Relaxed structures: P63/mmc MnSb(10-10) on Pnma GeS(001)

3 cells of MnSb(10-10) on 2 of GeS(001), with [1-21-3] along [010]; the film is strained by +4.7% and +1.5% in the plane and −3.4% along its normal. The learned potential PET-MAD placed the film on the substrate, for up to three pairs of terminations. DFT then relaxed up to 6 Å on each side of the interface, with the rest of the substrate held and the rest of the film rigid, and the same atoms of each slab alone.

The interface (40 Ge, 24 Mn, 40 S and 24 Sb atoms), relaxed in r2SCAN+rVV10:
128
Lattice="7.2042 0 0 0 10.5188 0 0 0 50.4" pbc="T T F"
Ge 2.708 0.469 6.926
Ge 6.31 0.469 6.926
S 0.908 1.477 8.196
S 4.51 1.477 8.196
S 2.705 8.924 8.21
S 6.307 8.924 8.21
Ge 0.899 3.919 8.684
Ge 4.501 3.919 8.684
Ge 0.903 9.251 9.805
Ge 4.505 9.251 9.805
S 2.7 3.632 10.262
S 6.302 3.632 10.262
S 0.902 6.888 10.388
S 4.505 6.888 10.388
Ge 2.708 1.262 10.992
Ge 6.31 1.262 10.992
Ge 2.705 6.58 11.98
Ge 6.307 6.58 11.98
S 0.909 1.608 12.579
S 4.511 1.608 12.579
S 2.702 8.924 12.687
S 6.304 8.924 12.687
Ge 0.9 3.96 13.236
Ge 4.503 3.96 13.236
Ge 0.9 9.219 14.283
Ge 4.503 9.219 14.283
S 2.702 3.664 14.831
S 6.304 3.664 14.831
S 0.9 6.854 14.892
S 4.503 6.854 14.892
Ge 2.702 1.299 15.441
Ge 6.304 1.299 15.441
Ge 2.702 6.559 16.487
Ge 6.304 6.559 16.487
S 0.9 1.595 17.036
S 4.503 1.595 17.036
S 2.702 8.924 17.097
S 6.304 8.924 17.097
Ge 0.9 3.96 17.645
Ge 4.503 3.96 17.645
Ge 0.9 9.219 18.692
Ge 4.503 9.219 18.692
S 2.702 3.664 19.241
S 6.304 3.664 19.241
S 0.9 6.854 19.301
S 4.503 6.854 19.301
Ge 2.702 1.299 19.85
Ge 6.304 1.299 19.85
Ge 2.702 6.559 20.897
Ge 6.304 6.559 20.897
S 0.9 1.595 21.445
S 4.503 1.595 21.445
S 2.702 8.924 21.506
S 6.304 8.924 21.506
Ge 0.9 3.96 22.055
Ge 4.503 3.96 22.055
Ge 0.9 9.219 23.101
Ge 4.503 9.219 23.101
S 2.698 3.645 23.654
S 6.327 3.665 23.658
S 0.882 6.88 23.698
S 4.479 6.838 23.809
Ge 2.781 1.277 24.228
Ge 6.289 1.293 24.223
Ge 6.335 6.598 25.336
Ge 2.663 6.626 25.399
S 0.936 1.51 25.819
S 2.693 9.039 25.83
S 4.552 1.605 25.856
S 6.263 8.994 25.922
Ge 4.61 3.933 26.613
Ge 1.151 4.146 26.824
Ge 0.905 9.931 27.166
Ge 4.465 9.197 27.541
S 4.312 6.845 27.889
S 6.435 3.26 28.138
S 2.933 3.342 28.221
S 0.782 6.302 28.271
Ge 2.619 7.119 29.407
Ge 6.976 4.803 29.753
Sb 0.985 1.102 30.573
Sb 3.307 4.629 30.602
Sb 5.837 8.09 30.671
Mn 0.968 3.713 31.732
Mn 1.038 8.995 31.662
Mn 5.903 0.174 31.783
Mn 3.281 1.962 31.787
Mn 5.7 5.503 31.778
Mn 3.469 7.266 31.84
Sb 5.777 2.817 32.758
Sb 0.998 6.371 32.82
Sb 3.435 9.884 32.764
Sb 2.13 2.891 34.109
Sb 4.61 6.326 34.123
Sb 7.05 9.818 34.114
Mn 2.224 0.229 35.185
Mn 6.958 1.958 35.177
Mn 4.596 3.689 35.183
Mn 2.192 5.492 35.218
Mn 7.02 7.202 35.207
Mn 4.597 8.983 35.184
Sb 4.601 1.089 36.372
Sb 7.003 4.595 36.372
Sb 2.2 8.101 36.372
Sb 0.999 1.089 37.522
Sb 3.401 4.595 37.522
Sb 5.802 8.101 37.522
Mn 5.802 0.212 38.672
Mn 3.401 1.965 38.672
Mn 0.999 3.718 38.672
Mn 5.802 5.472 38.672
Mn 3.401 7.225 38.672
Mn 0.999 8.978 38.672
Sb 5.802 2.842 39.822
Sb 0.999 6.348 39.822
Sb 3.401 9.854 39.822
Sb 2.2 2.842 40.973
Sb 4.601 6.348 40.973
Sb 7.003 9.854 40.973
Mn 2.2 0.212 42.123
Mn 7.003 1.965 42.123
Mn 4.601 3.718 42.123
Mn 2.2 5.472 42.123
Mn 7.003 7.225 42.123
Mn 4.601 8.978 42.123
Sb 4.601 1.089 43.273
Sb 7.003 4.595 43.273
Sb 2.2 8.101 43.273

The strained slab of P63/mmc MnSb(10-10) alone (24 Mn and 24 Sb atoms), relaxed in r2SCAN+rVV10:
48
Lattice="7.2042 0 0 0 10.5188 0 0 0 25.92" pbc="T T F"
Sb 0.875 0.456 6.649
Sb 3.276 3.962 6.649
Sb 5.678 7.468 6.649
Mn 3.211 1.372 7.82
Mn 0.94 3.045 7.82
Mn 5.612 4.878 7.82
Mn 3.342 6.552 7.82
Mn 0.809 8.385 7.82
Mn 5.743 10.058 7.82
Sb 5.678 2.209 8.755
Sb 0.875 5.715 8.755
Sb 3.276 9.221 8.755
Sb 2.075 2.209 10.199
Sb 4.477 5.715 10.199
Sb 6.878 9.221 10.199
Mn 6.856 1.344 11.212
Mn 4.499 3.074 11.211
Mn 2.053 4.85 11.212
Mn 6.901 6.58 11.211
Mn 4.454 8.356 11.212
Mn 2.098 10.086 11.211
Sb 4.477 0.456 12.385
Sb 6.878 3.962 12.385
Sb 2.075 7.468 12.385
Sb 0.875 0.456 13.535
Sb 3.276 3.962 13.535
Sb 5.678 7.468 13.535
Mn 3.276 1.332 14.685
Mn 0.875 3.085 14.685
Mn 5.678 4.838 14.685
Mn 3.276 6.592 14.685
Mn 0.875 8.345 14.685
Mn 5.678 10.098 14.685
Sb 5.678 2.209 15.835
Sb 0.875 5.715 15.835
Sb 3.276 9.221 15.835
Sb 2.075 2.209 16.985
Sb 4.477 5.715 16.985
Sb 6.878 9.221 16.985
Mn 6.878 1.332 18.136
Mn 4.477 3.085 18.136
Mn 2.075 4.838 18.136
Mn 6.878 6.592 18.136
Mn 4.477 8.345 18.136
Mn 2.075 10.098 18.136
Sb 4.477 0.456 19.286
Sb 6.878 3.962 19.286
Sb 2.075 7.468 19.286
